Relaxed structures: Fm-3m Au(100) on Imma SiB3(010)

12 cells of Au(100) on 2 of SiB3(010), with [010] along [100]; the film is strained by +1.6% and +0.5% in the plane and −1.9% along its normal. The learned potential PET-MAD placed the film on the substrate, for up to three pairs of terminations. DFT then relaxed up to 6 Å on each side of the interface, with the rest of the substrate held and the rest of the film rigid, and the same atoms of each slab alone.

The interface (72 Au, 192 B and 64 Si atoms), relaxed in r2SCAN+rVV10:
328
Lattice="0 8.3524 0 -12.3993 0 0 0 0 50.4" pbc="T T F"
Si -6.38 2.188 6.856
Si -0.181 2.188 6.856
Si -8.672 2.213 7.261
Si -2.472 2.213 7.261
Si -9.319 4.143 8.21
Si -3.119 4.143 8.21
Si -6.202 0.407 8.252
Si -0.002 0.407 8.252
B -9.257 0.926 8.745
B -3.057 0.926 8.745
B -6.242 3.218 8.74
B -0.043 3.218 8.74
B -6.247 4.951 8.909
B -0.047 4.951 8.909
B -9.27 7.538 8.876
B -3.07 7.538 8.876
B -10.704 0.028 9.214
B -4.505 0.028 9.214
B -11.004 4.169 9.22
B -4.804 4.169 9.22
B -7.66 4.168 9.323
B -1.46 4.168 9.323
B -7.855 8.35 9.32
B -1.655 8.35 9.32
B -11.456 5.649 10.133
B -5.256 5.649 10.133
B -10.282 6.888 10.121
B -4.083 6.888 10.121
B -10.263 1.465 10.164
B -8.329 1.456 10.226
B -4.063 1.465 10.164
B -2.129 1.456 10.226
B -11.429 2.712 10.162
B -7.17 2.706 10.241
B -5.229 2.712 10.162
B -0.97 2.706 10.241
B -7.161 5.648 10.197
B -0.961 5.648 10.197
B -8.34 6.876 10.188
B -2.141 6.876 10.188
B -10.971 4.192 11.039
B -4.771 4.192 11.039
B -10.735 8.346 11.032
B -4.536 8.346 11.032
B -7.587 4.184 11.127
B -1.388 4.184 11.127
B -7.924 8.328 11.122
B -1.724 8.328 11.122
B -9.332 0.897 11.586
B -3.132 0.897 11.586
B -12.37 3.274 11.586
B -6.17 3.274 11.586
B -12.374 5.107 11.588
B -6.175 5.107 11.588
B -9.339 7.417 11.576
B -3.14 7.417 11.576
Si -9.285 4.177 12.119
Si -3.085 4.177 12.119
Si -6.223 8.349 12.115
Si -0.023 8.349 12.115
Si -9.693 1.936 13.301
Si -3.494 1.936 13.301
Si -12.005 2.24 13.301
Si -5.806 2.24 13.301
Si -12.005 6.112 13.301
Si -5.806 6.112 13.301
Si -9.693 6.417 13.301
Si -3.494 6.417 13.301
Si -6.215 0 14.497
Si -0.016 0 14.497
Si -9.284 4.176 14.497
Si -3.084 4.176 14.497
B -9.315 0.926 15.023
B -3.116 0.926 15.023
B -12.383 3.25 15.023
B -6.184 3.25 15.023
B -12.383 5.103 15.023
B -6.184 5.103 15.023
B -9.315 7.426 15.023
B -3.116 7.426 15.023
B -7.912 0 15.503
B -1.712 0 15.503
B -7.587 4.176 15.503
B -1.388 4.176 15.503
B -10.718 0 15.568
B -4.519 0 15.568
B -10.98 4.176 15.568
B -4.781 4.176 15.568
B -8.337 1.463 16.417
B -2.137 1.463 16.417
B -7.162 2.713 16.417
B -0.963 2.713 16.417
B -7.162 5.639 16.417
B -0.963 5.639 16.417
B -8.337 6.89 16.417
B -2.137 6.89 16.417
B -10.262 1.463 16.457
B -4.062 1.463 16.457
B -11.437 2.713 16.457
B -5.237 2.713 16.457
B -11.437 5.639 16.457
B -5.237 5.639 16.457
B -10.262 6.89 16.457
B -4.062 6.89 16.457
B -7.881 0 17.306
B -1.681 0 17.306
B -7.619 4.176 17.306
B -1.419 4.176 17.306
B -10.687 0 17.371
B -4.488 0 17.371
B -11.011 4.176 17.371
B -4.812 4.176 17.371
B -9.284 0.926 17.851
B -3.084 0.926 17.851
B -6.215 3.25 17.851
B -0.016 3.25 17.851
B -6.215 5.103 17.851
B -0.016 5.103 17.851
B -9.284 7.426 17.851
B -3.084 7.426 17.851
Si -12.383 0 18.376
Si -6.184 0 18.376
Si -9.315 4.176 18.376
Si -3.116 4.176 18.376
Si -8.905 1.936 19.572
Si -2.706 1.936 19.572
Si -6.594 2.24 19.572
Si -0.394 2.24 19.572
Si -6.594 6.112 19.572
Si -0.394 6.112 19.572
Si -8.905 6.417 19.572
Si -2.706 6.417 19.572
Si -12.383 0 20.768
Si -6.184 0 20.768
Si -9.315 4.176 20.768
Si -3.116 4.176 20.768
B -9.284 0.926 21.294
B -3.084 0.926 21.294
B -6.215 3.25 21.294
B -0.016 3.25 21.294
B -6.215 5.103 21.294
B -0.016 5.103 21.294
B -9.284 7.426 21.294
B -3.084 7.426 21.294
B -10.687 0 21.774
B -7.881 0 21.839
B -4.488 0 21.774
B -1.681 0 21.839
B -11.011 4.176 21.774
B -7.619 4.176 21.839
B -4.812 4.176 21.774
B -1.419 4.176 21.839
B -10.262 1.463 22.688
B -8.337 1.463 22.728
B -4.062 1.463 22.688
B -2.137 1.463 22.728
B -11.437 2.713 22.688
B -7.162 2.713 22.728
B -5.237 2.713 22.688
B -0.963 2.713 22.728
B -11.437 5.639 22.688
B -7.162 5.639 22.728
B -5.237 5.639 22.688
B -0.963 5.639 22.728
B -10.262 6.89 22.688
B -8.337 6.89 22.728
B -4.062 6.89 22.688
B -2.137 6.89 22.728
B -10.718 0 23.577
B -7.912 0 23.642
B -4.519 0 23.577
B -1.712 0 23.642
B -10.98 4.176 23.577
B -7.587 4.176 23.642
B -4.781 4.176 23.577
B -1.388 4.176 23.642
B -9.315 0.926 24.122
B -3.116 0.926 24.122
B -12.383 3.25 24.122
B -6.184 3.25 24.122
B -12.383 5.103 24.122
B -6.184 5.103 24.122
B -9.315 7.426 24.122
B -3.116 7.426 24.122
Si -6.215 0 24.647
Si -0.016 0 24.647
Si -9.284 4.176 24.647
Si -3.084 4.176 24.647
Si -9.693 1.936 25.843
Si -3.494 1.936 25.843
Si -12.005 2.24 25.843
Si -5.806 2.24 25.843
Si -12.005 6.112 25.843
Si -5.806 6.112 25.843
Si -9.693 6.417 25.843
Si -3.494 6.417 25.843
Si -3.081 4.169 27.034
Si -12.397 8.345 27.042
Si -6.226 8.339 27.042
Si -9.282 4.183 27.059
B -3.101 0.919 27.519
B -3.098 7.416 27.544
B -9.31 0.91 27.586
B -12.378 3.249 27.57
B -6.21 3.243 27.556
B -12.381 5.1 27.575
B -6.195 5.1 27.577
B -9.309 7.401 27.599
B -1.704 0.005 28.01
B -1.388 4.171 28.049
B -10.98 4.175 28.124
B -7.593 4.172 28.08
B -4.793 4.155 28.074
B -10.711 8.332 28.132
B -7.907 8.331 28.085
B -4.504 8.344 28.057
B -4.052 1.467 28.921
B -2.141 1.477 28.903
B -5.255 2.684 28.949
B -0.956 2.707 28.95
B -2.125 6.9 28.943
B -10.257 1.449 29.015
B -8.339 1.448 28.986
B -11.435 2.704 29.007
B -7.161 2.693 28.973
B -11.444 5.63 29.018
B -7.147 5.62 29.004
B -5.21 5.612 28.994
B -0.973 5.632 28.96
B -10.262 6.872 29.035
B -8.329 6.868 29.01
B -4.05 6.886 28.98
B -4.494 0.035 29.828
B -1.667 0.042 29.792
B -4.783 4.105 29.857
B -1.437 4.149 29.86
B -11 4.171 29.942
B -7.609 4.151 29.905
B -10.7 8.34 29.946
B -7.871 8.34 29.904
B -3.078 0.936 30.308
B -3.068 7.49 30.33
B -9.282 0.899 30.402
B -6.198 3.208 30.387
B -0.02 3.249 30.387
B -6.161 5.029 30.397
B -0.051 5.072 30.384
B -9.277 7.424 30.441
Si -6.128 0.101 30.929
Si -0.042 0.158 30.936
Si -3.129 3.885 30.91
Si -9.298 4.011 30.989
Si -5.884 6.21 32.018
Si -0.399 6.25 31.994
Au -9.292 1.941 32.241
Au -3.07 1.903 32.234
Si -9.239 6.382 32.216
Si -2.88 6.748 32.165
Au -6.207 2.11 32.272
Au -0.052 2.179 32.274
Au -3.984 4.82 33.098
Au -4.715 8.03 33.32
Au -1.272 8.18 33.45
Au -9.254 4.271 33.574
Au -1.063 4.433 33.569
Au -11.22 6.308 33.76
Au -7.273 6.241 33.878
Au -9.186 8.232 33.939
Au -4.502 2.364 34.593
Au -6.752 0.834 34.869
Au -1.237 2.117 35.098
Au -6.881 3.78 35.232
Au -11.537 0.314 35.377
Au -9.253 2.175 35.367
Au -11.416 3.953 35.486
Au -5.104 6.114 35.526
Au -3.119 8.337 35.499
Au -2.952 4.262 35.668
Au -0.954 6.319 35.668
Au -9.278 6.127 35.773
Au -5.239 0.012 37.321
Au -9.231 0.017 37.38
Au -7.194 1.999 37.449
Au -1.034 0.103 37.462
Au -11.306 2.041 37.522
Au -3.147 2.043 37.463
Au -9.211 4.064 37.501
Au -5.172 4.078 37.473
Au -0.951 4.107 37.534
Au -7.15 6.25 37.472
Au -3.1 6.323 37.543
Au -11.335 6.283 37.55
Au -9.268 2.064 39.489
Au -5.135 2.064 39.489
Au -1.002 2.064 39.489
Au -11.335 4.152 39.489
Au -7.202 4.152 39.489
Au -3.069 4.152 39.489
Au -9.268 6.24 39.489
Au -5.135 6.24 39.489
Au -1.002 6.24 39.489
Au -11.335 8.328 39.489
Au -7.202 8.328 39.489
Au -3.069 8.328 39.489
Au -11.339 2.058 41.518
Au -7.206 2.058 41.518
Au -3.073 2.058 41.518
Au -9.273 4.146 41.518
Au -5.14 4.146 41.518
Au -1.007 4.146 41.518
Au -11.339 6.234 41.518
Au -7.206 6.234 41.518
Au -3.073 6.234 41.518
Au -9.273 8.322 41.518
Au -5.14 8.322 41.518
Au -1.007 8.322 41.518
Au -9.272 2.058 43.512
Au -5.139 2.058 43.512
Au -1.006 2.058 43.512
Au -11.339 4.147 43.512
Au -7.205 4.147 43.512
Au -3.072 4.147 43.512
Au -9.272 6.235 43.512
Au -5.139 6.235 43.512
Au -1.006 6.235 43.512
Au -11.339 8.323 43.512
Au -7.205 8.323 43.512
Au -3.072 8.323 43.512

The slab of Imma SiB3(010) alone (192 B and 64 Si atoms), relaxed in r2SCAN+rVV10:
256
Lattice="0 8.3524 0 -12.3993 0 0 0 0 38.4" pbc="T T F"
Si -6.38 2.188 6.592
Si -0.181 2.188 6.592
Si -8.672 2.213 6.997
Si -2.472 2.213 6.997
Si -9.319 4.143 7.946
Si -3.119 4.143 7.946
Si -6.202 0.407 7.988
Si -0.002 0.407 7.988
B -9.257 0.926 8.481
B -3.057 0.926 8.481
B -6.242 3.218 8.476
B -0.043 3.218 8.476
B -6.247 4.951 8.645
B -0.047 4.951 8.645
B -9.27 7.538 8.612
B -3.07 7.538 8.612
B -10.704 0.028 8.95
B -4.505 0.028 8.95
B -11.004 4.169 8.956
B -4.804 4.169 8.956
B -7.66 4.168 9.059
B -1.46 4.168 9.059
B -7.855 8.35 9.056
B -1.655 8.35 9.056
B -10.263 1.465 9.9
B -4.063 1.465 9.9
B -11.429 2.712 9.898
B -5.229 2.712 9.898
B -11.456 5.649 9.868
B -7.161 5.648 9.933
B -5.256 5.649 9.868
B -0.961 5.648 9.933
B -10.282 6.888 9.857
B -8.34 6.876 9.925
B -4.083 6.888 9.857
B -2.141 6.876 9.925
B -8.329 1.456 9.961
B -2.129 1.456 9.961
B -7.17 2.706 9.977
B -0.97 2.706 9.977
B -10.971 4.192 10.775
B -4.771 4.192 10.775
B -10.735 8.346 10.768
B -4.536 8.346 10.768
B -7.587 4.184 10.863
B -1.388 4.184 10.863
B -7.924 8.328 10.858
B -1.724 8.328 10.858
B -9.332 0.897 11.322
B -3.132 0.897 11.322
B -12.37 3.274 11.322
B -6.17 3.274 11.322
B -12.374 5.107 11.324
B -6.175 5.107 11.324
B -9.339 7.417 11.312
B -3.14 7.417 11.312
Si -9.285 4.177 11.855
Si -3.085 4.177 11.855
Si -6.223 8.349 11.851
Si -0.023 8.349 11.851
Si -9.693 1.936 13.037
Si -3.494 1.936 13.037
Si -12.005 2.24 13.037
Si -5.806 2.24 13.037
Si -12.005 6.112 13.037
Si -5.806 6.112 13.037
Si -9.693 6.417 13.037
Si -3.494 6.417 13.037
Si -6.215 0 14.233
Si -0.016 0 14.233
Si -9.284 4.176 14.233
Si -3.084 4.176 14.233
B -9.315 0.926 14.759
B -3.116 0.926 14.759
B -12.383 3.25 14.759
B -6.184 3.25 14.759
B -12.383 5.103 14.759
B -6.184 5.103 14.759
B -9.315 7.426 14.759
B -3.116 7.426 14.759
B -7.912 0 15.239
B -1.712 0 15.239
B -7.587 4.176 15.239
B -1.388 4.176 15.239
B -10.718 0 15.304
B -4.519 0 15.304
B -10.98 4.176 15.304
B -4.781 4.176 15.304
B -10.262 1.463 16.193
B -8.337 1.463 16.153
B -4.062 1.463 16.193
B -2.137 1.463 16.153
B -11.437 2.713 16.193
B -7.162 2.713 16.153
B -5.237 2.713 16.193
B -0.963 2.713 16.153
B -11.437 5.639 16.193
B -7.162 5.639 16.153
B -5.237 5.639 16.193
B -0.963 5.639 16.153
B -10.262 6.89 16.193
B -8.337 6.89 16.153
B -4.062 6.89 16.193
B -2.137 6.89 16.153
B -7.881 0 17.042
B -1.681 0 17.042
B -7.619 4.176 17.042
B -1.419 4.176 17.042
B -10.687 0 17.107
B -4.488 0 17.107
B -11.011 4.176 17.107
B -4.812 4.176 17.107
B -9.284 0.926 17.587
B -3.084 0.926 17.587
B -6.215 3.25 17.587
B -0.016 3.25 17.587
B -6.215 5.103 17.587
B -0.016 5.103 17.587
B -9.284 7.426 17.587
B -3.084 7.426 17.587
Si -12.383 0 18.112
Si -6.184 0 18.112
Si -9.315 4.176 18.112
Si -3.116 4.176 18.112
Si -8.905 1.936 19.308
Si -2.706 1.936 19.308
Si -6.594 2.24 19.308
Si -0.394 2.24 19.308
Si -6.594 6.112 19.308
Si -0.394 6.112 19.308
Si -8.905 6.417 19.308
Si -2.706 6.417 19.308
Si -12.383 0 20.504
Si -6.184 0 20.504
Si -9.315 4.176 20.504
Si -3.116 4.176 20.504
B -9.284 0.926 21.03
B -3.084 0.926 21.03
B -6.215 3.25 21.03
B -0.016 3.25 21.03
B -6.215 5.103 21.03
B -0.016 5.103 21.03
B -9.284 7.426 21.03
B -3.084 7.426 21.03
B -10.687 0 21.51
B -4.488 0 21.51
B -11.011 4.176 21.51
B -4.812 4.176 21.51
B -7.881 0 21.575
B -1.681 0 21.575
B -7.619 4.176 21.575
B -1.419 4.176 21.575
B -10.262 1.463 22.424
B -4.062 1.463 22.424
B -11.437 2.713 22.424
B -5.237 2.713 22.424
B -11.437 5.639 22.424
B -5.237 5.639 22.424
B -10.262 6.89 22.424
B -4.062 6.89 22.424
B -8.337 1.463 22.464
B -2.137 1.463 22.464
B -7.162 2.713 22.464
B -0.963 2.713 22.464
B -7.162 5.639 22.464
B -0.963 5.639 22.464
B -8.337 6.89 22.464
B -2.137 6.89 22.464
B -10.718 0 23.313
B -4.519 0 23.313
B -10.98 4.176 23.313
B -4.781 4.176 23.313
B -7.912 0 23.378
B -1.712 0 23.378
B -7.587 4.176 23.378
B -1.388 4.176 23.378
B -9.315 0.926 23.858
B -3.116 0.926 23.858
B -12.383 3.25 23.858
B -6.184 3.25 23.858
B -12.383 5.103 23.858
B -6.184 5.103 23.858
B -9.315 7.426 23.858
B -3.116 7.426 23.858
Si -6.215 0 24.383
Si -0.016 0 24.383
Si -9.284 4.176 24.383
Si -3.084 4.176 24.383
Si -9.693 1.936 25.579
Si -3.494 1.936 25.579
Si -12.005 2.24 25.579
Si -5.806 2.24 25.579
Si -12.005 6.112 25.579
Si -5.806 6.112 25.579
Si -9.693 6.417 25.579
Si -3.494 6.417 25.579
Si -6.215 0.015 26.782
Si -0.016 0.015 26.783
Si -9.283 4.18 26.769
Si -3.083 4.18 26.77
B -9.329 0.933 27.304
B -3.13 0.933 27.304
B -12.389 3.258 27.281
B -6.19 3.258 27.281
B -12.369 5.104 27.31
B -6.17 5.104 27.31
B -9.316 7.444 27.305
B -3.116 7.444 27.305
B -7.916 0.025 27.774
B -1.716 0.025 27.774
B -10.972 4.169 27.845
B -7.59 4.194 27.763
B -4.773 4.169 27.845
B -1.389 4.194 27.763
B -10.72 8.35 27.858
B -4.521 8.35 27.858
B -8.343 1.471 28.691
B -2.144 1.471 28.691
B -11.452 2.695 28.713
B -7.186 2.713 28.665
B -5.252 2.696 28.713
B -0.985 2.712 28.664
B -7.158 5.655 28.679
B -0.958 5.654 28.679
B -10.242 6.895 28.747
B -8.326 6.916 28.686
B -4.043 6.895 28.747
B -2.126 6.915 28.686
B -10.278 1.449 28.756
B -4.079 1.449 28.756
B -11.412 5.638 28.751
B -5.213 5.638 28.75
B -7.861 0.03 29.599
B -1.661 0.03 29.598
B -7.692 4.197 29.582
B -1.492 4.196 29.582
B -10.949 4.156 29.662
B -4.75 4.157 29.663
B -10.687 8.333 29.703
B -4.488 8.333 29.703
B -6.23 3.442 29.889
B -0.03 3.441 29.889
B -9.266 0.941 30.108
B -3.067 0.939 30.107
B -6.216 5.145 30.185
B -0.016 5.143 30.184
B -9.242 7.42 30.157
B -3.043 7.421 30.159
Si -6.21 7.825 30.589
Si -0.01 7.826 30.588
Si -9.313 3.714 30.764
Si -3.112 3.724 30.765
Si -8.593 5.868 31.394
Si -2.399 5.874 31.402
Si -6.341 6.091 32.097
Si -0.145 6.093 32.095

The strained slab of Fm-3m Au(100) alone (72 Au atoms), relaxed in r2SCAN+rVV10:
72
Lattice="0 8.3524 0 -12.3993 0 0 0 0 24" pbc="T T F"
Au -11.281 1.934 6.986
Au -7.148 1.933 6.986
Au -3.015 1.933 6.986
Au -9.215 4.022 6.986
Au -5.081 4.022 6.986
Au -0.951 4.021 6.986
Au -11.28 6.113 6.986
Au -7.147 6.111 6.985
Au -3.016 6.107 6.986
Au -9.213 8.198 6.985
Au -5.081 8.197 6.986
Au -0.947 8.197 6.986
Au -9.215 1.934 8.976
Au -5.082 1.934 8.976
Au -0.948 1.933 8.976
Au -11.283 4.023 8.974
Au -7.149 4.022 8.975
Au -3.016 4.021 8.978
Au -9.215 6.11 8.976
Au -5.083 6.11 8.978
Au -0.949 6.11 8.975
Au -11.28 8.199 8.977
Au -7.149 8.198 8.977
Au -3.015 8.197 8.975
Au -11.282 1.935 10.985
Au -7.149 1.935 10.985
Au -3.015 1.933 10.985
Au -9.216 4.023 10.984
Au -5.083 4.022 10.985
Au -0.949 4.022 10.985
Au -11.282 6.111 10.984
Au -7.149 6.11 10.985
Au -3.015 6.111 10.985
Au -9.215 8.199 10.985
Au -5.082 8.199 10.985
Au -0.949 8.198 10.984
Au -9.216 1.934 13.009
Au -5.083 1.934 13.009
Au -0.949 1.934 13.009
Au -11.282 4.022 13.009
Au -7.149 4.022 13.009
Au -3.016 4.022 13.009
Au -9.216 6.111 13.009
Au -5.083 6.111 13.009
Au -0.949 6.111 13.009
Au -11.282 8.199 13.009
Au -7.149 8.199 13.009
Au -3.016 8.199 13.009
Au -11.287 1.928 15.038
Au -7.154 1.928 15.038
Au -3.021 1.928 15.038
Au -9.22 4.016 15.038
Au -5.087 4.016 15.038
Au -0.954 4.016 15.038
Au -11.287 6.104 15.038
Au -7.154 6.104 15.038
Au -3.021 6.104 15.038
Au -9.22 8.193 15.038
Au -5.087 8.193 15.038
Au -0.954 8.193 15.038
Au -9.219 1.929 17.032
Au -5.086 1.929 17.032
Au -0.953 1.929 17.032
Au -11.286 4.017 17.032
Au -7.153 4.017 17.032
Au -3.02 4.017 17.032
Au -9.219 6.105 17.032
Au -5.086 6.105 17.032
Au -0.953 6.105 17.032
Au -11.286 8.193 17.032
Au -7.153 8.193 17.032
Au -3.02 8.193 17.032
